Relaxed point defects in Lu6WO12 (R-3)

Each is one defect in a periodic cell, named by the atoms that it adds and removes. Nearby atoms may have rearranged, and its site needn't be the most stable one. Unless it was free, the lattice is the bulk crystal's, which may come from another functional.

Ti in place of one Lu atom (Lu23O48TiW4, charge -1), loosely relaxed in r2SCAN:
76
Lattice="-4.8004 -8.3146 0 4.8004 -8.3146 0 0 -5.543 12.1566" pbc="T T T"
W -4.785 -8.32 0.023
Lu 0.82 -13.216 0.198
Lu -2.242 -10.74 0.181
Lu 1.414 -9.33 0.173
O -1.211 -12.654 0.601
O 1.965 -11.361 0.608
O -0.755 -9.256 0.581
O 0.556 -1.567 1.043
O 3.192 -8.036 1.073
O -3.781 -7.075 1.122
O -1.004 -6.82 1.976
O 1.624 -5.856 2.002
O -0.572 -4.006 2.025
O -1.986 -10.815 2.428
O 0.727 -12.946 2.475
O 1.194 -9.509 2.454
Lu 2.222 -11.425 2.825
Lu -0.847 -8.969 2.839
Lu -1.461 -12.86 2.861
W -0.016 -5.564 3.035
Lu 2.534 -7.969 3.23
Lu -3.973 -10.446 3.254
Lu 1.293 -14.849 3.353
O 3.587 -9.889 3.638
O -2.847 -8.551 3.68
O -0.857 -14.752 3.878
O 0.602 -7.068 4.094
O -1.653 -5.343 4.093
O 1.074 -4.301 4.064
O -1.05 -12.073 4.936
O 1.638 -11.407 5.047
O -0.488 -9.407 5.076
O -4.005 -10.215 5.489
O 2.859 -8.146 5.547
O 1.033 -15.087 5.628
Lu 3.418 -10.199 5.883
Lu -2.518 -8.718 5.905
Ti -0.855 -15.013 6.029
W 0.005 -11.082 6.082
Lu 2.497 -13.518 6.311
Lu -3.305 -12.146 6.258
Lu 0.778 -7.697 6.266
O -2.555 -14.177 6.569
O 4.081 -12.118 6.634
O -1.246 -7.103 6.652
O -1.613 -10.754 7.107
O 1.057 -9.772 7.103
O 0.585 -12.475 7.185
O -0.477 -14.926 8.021
O -1.117 -17.983 8.059
O 1.678 -16.969 8.088
O 2.826 -13.591 8.514
O -3.55 -12.337 8.465
O 0.758 -7.334 8.479
Lu -2.475 -14.227 8.893
Lu 4.006 -11.752 8.915
Lu -1.432 -7.309 8.92
W 0.007 -16.653 9.004
Lu 0.835 -13.215 9.338
Lu -2.265 -10.743 9.328
Lu 1.434 -9.309 9.291
O -1.204 -12.653 9.73
O 1.998 -11.341 9.724
O -0.76 -9.244 9.712
O -1.64 -16.27 10.034
O 0.536 -18.237 10.114
O 1.091 -15.372 10.118
O -0.534 -20.636 11.139
O 3.744 -15.1 11.128
O -3.172 -14.143 11.144
O 0.783 -12.923 11.573
O -1.975 -10.832 11.575
O 1.213 -9.498 11.552
Lu -1.384 -12.86 11.936
Lu 2.257 -11.41 11.933
Lu -0.83 -8.972 11.939

Ti in place of one Lu atom (Lu23O48TiW4, atomic moments summing to 1 μB), loosely relaxed in r2SCAN:
76
Lattice="-4.8004 -8.3146 0 4.8004 -8.3146 0 0 -5.543 12.1566" pbc="T T T"
W -4.779 -8.306 0.012
Lu 0.835 -13.208 0.221
Lu -2.243 -10.729 0.201
Lu 1.408 -9.307 0.196
O -1.2 -12.634 0.611
O 1.968 -11.342 0.608
O -0.766 -9.231 0.596
O 3.194 -8.008 1.065
O -3.78 -7.082 1.124
O 0.545 -1.535 1.05
O -1.009 -6.779 1.978
O 1.614 -5.824 2.014
O -0.573 -3.995 2.025
O 0.733 -12.935 2.482
O -1.999 -10.793 2.451
O 1.186 -9.493 2.46
Lu 2.219 -11.408 2.835
Lu -1.453 -12.824 2.851
Lu -0.856 -8.949 2.851
W -0.019 -5.539 3.038
Lu 2.529 -7.964 3.213
Lu -3.987 -10.412 3.271
Lu 1.316 -14.827 3.355
O 3.569 -9.872 3.653
O -2.848 -8.525 3.697
O -0.87 -14.727 3.858
O 0.591 -7.05 4.092
O -1.637 -5.323 4.103
O 1.047 -4.284 4.079
O -1.031 -12.108 4.955
O 1.628 -11.411 5.064
O -0.502 -9.412 5.096
O -4.03 -10.17 5.504
O 2.868 -8.088 5.529
O 1.001 -15.019 5.612
Ti -0.928 -14.882 5.901
Lu 3.386 -10.162 5.913
Lu -2.55 -8.678 5.923
W -0.003 -11.083 6.094
Lu 2.492 -13.492 6.319
Lu -3.347 -12.093 6.269
Lu 0.762 -7.704 6.253
O -2.567 -14.112 6.53
O 4.064 -12.08 6.649
O -1.253 -7.081 6.649
O -1.612 -10.74 7.115
O 1.104 -9.778 7.094
O 0.553 -12.482 7.215
O -0.584 -15.227 7.854
O -1.057 -17.962 8.082
O 1.67 -16.941 8.122
O 2.831 -13.574 8.523
O -3.538 -12.334 8.47
O 0.773 -7.329 8.453
Lu -2.458 -14.235 8.855
Lu 4.027 -11.744 8.919
Lu -1.413 -7.291 8.907
W 0.014 -16.654 9.106
Lu -2.247 -10.742 9.33
Lu 1.434 -9.287 9.303
Lu 0.888 -13.128 9.382
O -1.184 -12.685 9.706
O 2.029 -11.307 9.742
O -0.75 -9.229 9.707
O -1.641 -16.266 10.095
O 1.045 -15.306 10.123
O 0.558 -18.238 10.154
O -0.527 -20.626 11.143
O 3.741 -15.08 11.128
O -3.198 -14.122 11.119
O 0.786 -12.89 11.594
O -1.966 -10.827 11.568
O 1.214 -9.482 11.566
Lu -1.381 -12.853 11.929
Lu -0.83 -8.96 11.939
Lu 2.268 -11.387 11.958

Ti in place of one Lu atom (Lu47O96TiW8, charge +1), relaxed in r2SCAN:
152
Lattice="9.6008 -5.543 -6.0783 -9.6008 -5.543 -6.0783 0 11.0861 -6.0783" pbc="T T T"
W -0.003 -5.554 -15.185
Lu 0.821 -2.123 -14.967
Lu -2.269 0.329 -15.041
Lu 1.354 1.773 -14.899
O -1.23 -1.572 -14.581
O 1.972 -0.243 -14.553
O -0.871 1.874 -14.341
O 1.047 -4.308 -14.145
O -4.196 1.223 -14.132
O 3.142 2.983 -14.135
O -3.212 -3.101 -13.205
O 4.257 -1.255 -13.207
O -1.038 4.478 -13.25
O 0.749 -1.874 -12.739
O -1.884 0.202 -12.664
O 0.987 1.572 -12.614
Lu -1.416 -1.894 -12.352
Ti -0.926 1.727 -12.37
Lu 2.252 -0.403 -12.341
W -9.6 5.531 -12.148
W -0.001 5.542 -12.138
Lu -4.009 0.579 -11.973
Lu 5.607 0.651 -11.954
Lu -3.33 4.541 -11.97
Lu 0.819 -7.688 -11.911
Lu -2.252 -5.25 -11.932
Lu 1.424 -3.8 -11.931
Lu -7.057 3.114 -11.93
Lu 2.485 3.123 -11.927
Lu 6.186 4.53 -11.946
O -2.542 2.497 -11.716
O -0.755 -3.765 -11.557
O -5.995 1.199 -11.568
O 3.54 1.194 -11.603
O 6.759 2.5 -11.566
O -5.537 4.582 -11.58
O 4.007 4.584 -11.562
O -1.222 -7.15 -11.541
O 1.963 -5.835 -11.542
O -4.273 -4.314 -11.11
O 3.19 -2.471 -11.135
O 5.857 -1.551 -11.118
O -3.725 -1.545 -11.132
O -9.068 4.005 -11.095
O 7.984 5.837 -11.096
O -1.613 5.874 -11.104
O 1.002 -9.867 -11.04
O 0.558 4.117 -11.029
O -0.576 1.402 -10.351
O -1.049 -1.304 -10.16
O 1.619 -0.323 -10.153
O -5.861 7.05 -10.174
O 3.806 7.052 -10.165
O -3.168 -8.644 -10.134
O 4.217 -6.811 -10.146
O -7.99 -0.289 -10.145
O 9.046 1.532 -10.149
O -4.002 0.943 -9.785
O -3.573 4.273 -9.762
O 0.717 -7.423 -9.667
O -1.991 -5.299 -9.706
O 1.21 -3.973 -9.702
O 5.549 0.924 -9.728
O -6.788 3.033 -9.704
O 2.82 3.024 -9.705
O 6.005 4.342 -9.708
Lu 3.378 0.988 -9.357
Lu -2.48 2.391 -9.372
Lu -1.461 -7.316 -9.289
Lu 2.218 -5.903 -9.314
Lu -0.83 -3.467 -9.301
Lu -6.201 1.001 -9.333
Lu 7.042 2.417 -9.341
Lu -5.619 4.874 -9.337
Lu 3.968 4.87 -9.334
W 0.004 -0.041 -9.133
W -4.824 8.287 -9.124
W 4.797 8.303 -9.118
Lu -3.971 -4.885 -8.89
Lu 5.622 -4.892 -8.884
Lu 2.564 -2.454 -8.904
Lu -7.054 -2.434 -8.888
Lu -3.388 -1.003 -8.907
Lu 6.207 -1.002 -8.898
Lu 0.862 3.482 -8.868
Lu -2.26 5.848 -8.91
Lu 1.382 7.322 -8.895
O -6.013 -4.361 -8.524
O 3.577 -4.378 -8.523
O -2.828 -3.033 -8.522
O 6.771 -3.033 -8.52
O -5.56 -0.929 -8.535
O 4.029 -0.931 -8.528
O -1.202 3.931 -8.527
O 2.001 5.304 -8.498
O -0.789 7.365 -8.522
O -3.723 -7.081 -8.082
O 5.81 -7.103 -8.059
O -9.065 -1.537 -8.057
O 0.553 -1.514 -8.074
O -1.609 0.321 -8.12
O 7.99 0.282 -8.072
O 0.993 1.273 -8.128
O -4.268 6.733 -8.099
O 3.22 8.559 -8.058
O -3.208 2.458 -7.151
O 1.611 -5.86 -7.1
O -7.994 -5.844 -7.095
O 9.065 -4.02 -7.111
O -0.495 -3.904 -7.067
O -5.859 1.508 -7.119
O 3.721 1.547 -7.142
O 4.279 4.333 -7.096
O -1.073 9.843 -7.101
O -4.012 -4.63 -6.667
O 5.556 -4.624 -6.664
O -6.787 -2.538 -6.666
O 2.822 -2.518 -6.678
O -3.591 -1.189 -6.677
O 5.997 -1.209 -6.665
O 0.764 3.715 -6.651
O -2 5.78 -6.677
O 1.198 7.127 -6.653
Lu -6.185 -4.568 -6.297
Lu 3.363 -4.559 -6.289
Lu -2.531 -3.112 -6.289
Lu 7.039 -3.125 -6.288
Lu -5.641 -0.683 -6.29
Lu 3.953 -0.675 -6.309
Lu -1.425 3.755 -6.296
Lu 2.239 5.219 -6.274
Lu -0.854 7.633 -6.292
W 4.783 2.742 -6.079
W -4.787 2.752 -6.089
Lu 0.817 -2.149 -5.853
Lu -2.253 0.327 -5.855
Lu 1.394 1.771 -5.865
O -1.216 -1.569 -5.467
O 1.975 -0.254 -5.489
O -0.775 1.831 -5.488
O 1.102 -4.262 -5.027
O -4.263 1.23 -5.028
O 3.203 3.06 -5.032
O -3.228 -3.063 -4.081
O 4.259 -1.264 -4.078
O -1.047 4.298 -4.086
O 0.755 -1.828 -3.605
O -1.99 0.251 -3.621
O 1.206 1.59 -3.636
Lu 2.233 -0.322 -3.272
Lu -0.842 2.108 -3.256
Lu -1.426 -1.781 -3.249

Ti in place of one Lu atom (Lu23O48TiW4, charge +1), loosely relaxed in HSE06:
76
Lattice="-4.8004 -8.3146 0 4.8004 -8.3146 0 0 -5.543 12.1566" pbc="T T T"
W -4.783 -8.306 0.008
Lu 0.827 -13.214 0.248
Lu -2.247 -10.731 0.214
Lu 1.397 -9.308 0.214
O -1.204 -12.635 0.618
O 1.961 -11.343 0.609
O -0.776 -9.226 0.598
O 0.53 -1.527 1.041
O 0.999 -15.413 1.134
O 3.193 -8.002 1.057
O -0.993 -6.772 1.979
O 1.608 -5.82 2.021
O -0.581 -4.012 2.037
O -2.011 -10.79 2.45
O 0.731 -12.948 2.489
O 1.185 -9.482 2.454
Lu 2.206 -11.402 2.83
Lu -1.463 -12.811 2.856
Lu -0.859 -8.951 2.851
W -0.018 -5.541 3.042
Lu 2.528 -7.962 3.19
Lu -3.994 -10.403 3.269
Lu 1.316 -14.834 3.363
O 3.558 -9.868 3.657
O -2.843 -8.525 3.707
O -0.886 -14.712 3.907
O 0.609 -7.041 4.091
O -1.618 -5.356 4.112
O 1.041 -4.286 4.076
O -1.022 -12.078 4.952
O 1.624 -11.426 5.064
O -0.477 -9.405 5.104
O -4.031 -10.181 5.502
O 0.973 -15.027 5.626
O 2.905 -8.086 5.551
Ti -0.932 -14.917 5.872
Lu 3.384 -10.183 5.897
Lu -2.538 -8.7 5.919
W 0.008 -11.08 6.091
Lu 0.756 -7.72 6.239
Lu 2.489 -13.505 6.319
Lu -3.345 -12.094 6.261
O -2.484 -14.101 6.524
O 4.056 -12.084 6.657
O -1.251 -7.094 6.651
O -1.604 -10.717 7.102
O 1.129 -9.784 7.083
O 0.543 -12.468 7.215
O -0.57 -15.251 7.871
O -0.999 -17.925 8.067
O 1.639 -16.921 8.117
O 0.792 -7.329 8.441
O 2.819 -13.585 8.528
O -3.536 -12.326 8.467
Lu -2.457 -14.225 8.861
Lu 4.02 -11.767 8.912
Lu -1.382 -7.288 8.896
W 0.016 -16.659 9.103
Lu -2.229 -10.752 9.326
Lu 1.42 -9.288 9.308
Lu 0.887 -13.108 9.38
O -1.183 -12.684 9.706
O 2.041 -11.298 9.734
O -0.755 -9.223 9.703
O 0.538 -18.164 10.149
O -1.606 -16.283 10.093
O 0.969 -15.352 10.118
O -0.512 -20.617 11.147
O 3.727 -15.065 11.128
O -3.214 -14.121 11.118
O 0.792 -12.899 11.581
O -1.992 -10.828 11.555
O 1.21 -9.475 11.56
Lu -1.377 -12.847 11.932
Lu -0.839 -8.965 11.942
Lu 2.262 -11.383 11.961

Ti in place of one Lu atom (Lu23O48TiW4, atomic moments summing to 0.9 μB), loosely relaxed in HSE06:
76
Lattice="-4.8004 -8.3146 0 4.8004 -8.3146 0 0 -5.543 12.1566" pbc="T T T"
W -4.788 -8.311 0.007
Lu 0.827 -13.203 0.231
Lu -2.245 -10.741 0.221
Lu 1.4 -9.305 0.229
O -1.209 -12.653 0.613
O 1.968 -11.34 0.607
O -0.776 -9.231 0.602
O 3.199 -8.013 1.049
O 0.542 -1.522 1.046
O -3.775 -7.088 1.094
O -1.011 -6.776 1.978
O 1.593 -5.822 2.007
O -0.57 -4.009 2.02
O -2 -10.808 2.447
O 0.746 -12.94 2.469
O 1.188 -9.495 2.46
Lu 2.22 -11.413 2.836
Lu -1.443 -12.846 2.858
Lu -0.855 -8.965 2.855
W -0.021 -5.546 3.036
Lu 2.538 -7.971 3.233
Lu 1.315 -14.843 3.335
Lu -3.981 -10.416 3.275
O 3.579 -9.895 3.634
O -2.835 -8.535 3.686
O -0.841 -14.754 3.777
O 0.57 -7.039 4.082
O -1.624 -5.314 4.09
O 1.042 -4.294 4.074
O -1.029 -12.071 4.943
O 1.624 -11.395 5.064
O -0.493 -9.409 5.103
O -4.014 -10.182 5.499
O 2.807 -8.107 5.472
O 1.044 -15.026 5.586
Ti -0.889 -14.876 5.869
Lu 3.393 -10.131 5.88
Lu -2.55 -8.666 5.904
W -0.002 -11.072 6.088
Lu 2.498 -13.494 6.309
Lu -3.343 -12.115 6.27
Lu 0.791 -7.687 6.261
O -2.585 -14.139 6.585
O 4.051 -12.06 6.659
O -1.242 -7.085 6.66
O -1.601 -10.745 7.119
O 1.099 -9.784 7.105
O 0.557 -12.483 7.196
O -0.525 -15.178 7.991
O -1.011 -17.892 8.071
O 1.635 -16.922 8.119
O 2.813 -13.589 8.531
O -3.555 -12.31 8.485
O 0.783 -7.342 8.484
Lu -2.482 -14.207 8.851
Lu 4.004 -11.749 8.9
Lu -1.385 -7.293 8.893
W 0.012 -16.627 9.112
Lu -2.243 -10.742 9.324
Lu 1.411 -9.297 9.312
Lu 0.865 -13.143 9.364
O -1.196 -12.676 9.712
O 2.02 -11.311 9.729
O -0.762 -9.228 9.71
O 0.541 -18.181 10.149
O -1.601 -16.31 10.13
O 1.009 -15.378 10.167
O -0.525 -20.633 11.13
O 3.745 -15.078 11.123
O -3.207 -14.132 11.12
O 0.785 -12.912 11.576
O -1.985 -10.828 11.561
O 1.208 -9.484 11.566
Lu -1.391 -12.855 11.931
Lu -0.839 -8.969 11.941
Lu 2.255 -11.4 11.953

Ti in place of one Lu atom (Lu23O48TiW4, charge -1), loosely relaxed in HSE06:
76
Lattice="-4.8004 -8.3146 0 4.8004 -8.3146 0 0 -5.543 12.1566" pbc="T T T"
W -4.788 -8.317 0.036
Lu 1.401 -9.335 0.146
Lu 0.812 -13.193 0.163
Lu -2.228 -10.75 0.167
O -1.215 -12.659 0.601
O 1.965 -11.356 0.601
O -0.763 -9.254 0.575
O 0.558 -1.55 1.042
O 3.213 -8.04 1.08
O -3.793 -7.089 1.122
O -0.98 -6.807 1.973
O 1.602 -5.846 2.008
O -0.571 -4.03 2.025
O -1.99 -10.825 2.422
O 1.195 -9.499 2.448
O 0.733 -12.952 2.468
Lu 2.209 -11.413 2.822
Lu -0.849 -8.987 2.835
Lu -1.446 -12.868 2.869
W -0.02 -5.568 3.037
Lu -3.967 -10.442 3.258
Lu 2.546 -7.977 3.257
Lu 1.268 -14.85 3.365
O 3.594 -9.899 3.629
O -2.844 -8.546 3.673
O -0.854 -14.764 3.88
O 0.594 -7.041 4.103
O -1.629 -5.356 4.089
O 1.055 -4.319 4.063
O -1.044 -12.049 4.925
O 1.637 -11.39 5.048
O -0.491 -9.408 5.071
O -3.982 -10.235 5.481
O 2.837 -8.166 5.543
O 1.032 -15.08 5.639
Lu 3.441 -10.197 5.893
Lu -2.521 -8.717 5.902
Ti -0.816 -15.103 6.139
W 0.004 -11.075 6.078
Lu 2.511 -13.515 6.323
Lu -3.29 -12.168 6.26
Lu 0.78 -7.684 6.284
O -2.515 -14.204 6.596
O 4.094 -12.123 6.628
O -1.253 -7.108 6.658
O -1.603 -10.766 7.102
O 1.023 -9.765 7.101
O 0.597 -12.449 7.175
O -1.17 -18.021 8.08
O 1.682 -16.977 8.094
O -0.447 -14.854 8.057
O 2.82 -13.583 8.509
O -3.542 -12.339 8.454
O 0.752 -7.33 8.487
W -0.015 -16.634 8.897
Lu -2.488 -14.218 8.906
Lu 4.019 -11.749 8.924
Lu -1.448 -7.299 8.931
Lu 0.832 -13.207 9.342
Lu -2.279 -10.728 9.323
Lu 1.442 -9.31 9.28
O -1.212 -12.649 9.745
O 2.004 -11.339 9.743
O -0.768 -9.236 9.722
O -1.624 -16.258 9.993
O 0.518 -18.258 10.061
O 1.095 -15.359 10.082
O -0.535 -20.659 11.146
O 3.753 -15.089 11.144
O -3.199 -14.129 11.149
O 0.781 -12.921 11.585
O -1.985 -10.831 11.581
O 1.216 -9.487 11.551
Lu -1.384 -12.855 11.931
Lu 2.245 -11.404 11.929
Lu -0.831 -8.979 11.93
